Relaxed structures: I41/amd WB(001) on I4/mmm Pa(101)

4 cells of WB(001) on 4 of Pa(101), with [010] along [1-1-1]; the film is strained by +2.1% and −1.1% in the plane and −0.3% along its normal. The learned potential PET-MAD placed the film on the substrate, for up to three pairs of terminations. DFT then relaxed up to 6 Å on each side of the interface, with the rest of the substrate held and the rest of the film rigid, and the same atoms of each slab alone.

The strained slab of I41/amd WB(001) alone (24 B and 24 W atoms), relaxed in r2SCAN+rVV10:
48
Lattice="3.1901 0 0 -0.0195 12.3602 0 0 0 25.6" pbc="T T F"
B 2.943 2.79 7.235
B 2.938 5.88 7.235
B 2.933 8.97 7.235
B 2.928 12.06 7.235
W 1.35 1.245 7.676
W 1.346 4.335 7.676
W 1.341 7.425 7.676
W 1.336 10.515 7.676
W 2.943 2.79 9.501
W 2.938 5.88 9.501
W 2.933 8.97 9.501
W 2.928 12.06 9.501
B 1.35 1.245 10.161
B 1.345 4.335 10.161
B 1.341 7.425 10.161
B 1.336 10.515 10.161
B 1.348 2.79 11.225
B 1.343 5.88 11.225
B 1.338 8.97 11.225
B 1.333 12.06 11.225
W 2.945 1.245 11.913
W 2.941 4.335 11.913
W 2.936 7.425 11.913
W 2.931 10.515 11.913
W 1.348 2.79 13.683
W 1.343 5.88 13.683
W 1.338 8.97 13.683
W 1.333 12.06 13.683
B 2.946 1.245 14.365
B 2.941 4.335 14.365
B 2.936 7.425 14.365
B 2.931 10.515 14.365
B 1.351 1.244 15.457
B 1.346 4.335 15.457
B 1.341 7.425 15.457
B 1.337 10.515 15.457
W 2.946 2.789 16.086
W 2.941 5.879 16.086
W 2.936 8.969 16.086
W 2.931 12.059 16.086
W 1.351 1.242 17.899
W 1.346 4.332 17.899
W 1.341 7.423 17.899
W 1.336 10.513 17.899
B 2.944 2.79 18.385
B 2.939 5.88 18.385
B 2.935 8.97 18.385
B 2.93 12.06 18.385
